Relaxed crystal structures

SrCd2Cl6 (Pbcn), relaxed in r2SCAN+rVV10:
{"group": "Pbcn", "cell": {"a": 18.914, "b": 7.052, "c": 6.866}, "sites": [["Sr", "4c", 0, 0.2272, 0.75], ["Cd", "8d", 0.1687, 0.3414, 0.3557], ["Cl", "8d", 0.0888, 0.0665, 0.4481], ["Cl", "8d", 0.0826, 0.4311, 0.0634], ["Cl", "8d", 0.2626, 0.128, 0.1916]]}

SrCd2Cl6 (Pbcn), relaxed in r2SCAN:
{"group": "Pbcn", "cell": {"a": 19.055, "b": 7.119, "c": 6.904}, "sites": [["Sr", "4c", 0, 0.2267, 0.75], ["Cd", "8d", 0.1691, 0.3417, 0.3523], ["Cl", "8d", 0.0877, 0.0714, 0.4445], ["Cl", "8d", 0.0837, 0.4319, 0.0589], ["Cl", "8d", 0.2622, 0.1272, 0.1885]]}

Ba2MgCl6 (P21/c), relaxed in r2SCAN+rVV10:
{"group": "P2_1/c", "cell": {"a": 6.56, "b": 7.861, "c": 11.411, "beta": 123}, "sites": [["Ba", "4e", 0.2841, 0.1001, 0.7411], ["Mg", "2a", 0, 0, 0], ["Cl", "4e", 0.1645, 0.0207, 0.2515], ["Cl", "4e", 0.209, 0.7125, 0.0471], ["Cl", "4e", 0.3605, 0.1631, 0.0426]]}

Ba2MgCl6 (P212121), relaxed in r2SCAN+rVV10:
{"group": "P2_12_12_1", "cell": {"a": 6.881, "b": 11.086, "c": 13.67}, "sites": [["Ba", "4a", 0.0207, 0.3943, 0.1018], ["Ba", "4a", 0.5007, 0.7208, 0.1726], ["Mg", "4a", -0.062, 0.0033, 0.1062], ["Cl", "4a", 0.1907, 0.1417, 0.1768], ["Cl", "4a", 0.1031, 0.8347, 0.1848], ["Cl", "4a", 0.1408, -0.011, 0.955], ["Cl", "4a", 0.7338, 0.1865, 0.0794], ["Cl", "4a", 0.7035, 0.8751, 0.0062], ["Cl", "4a", 0.6804, -0.0261, 0.248]]}
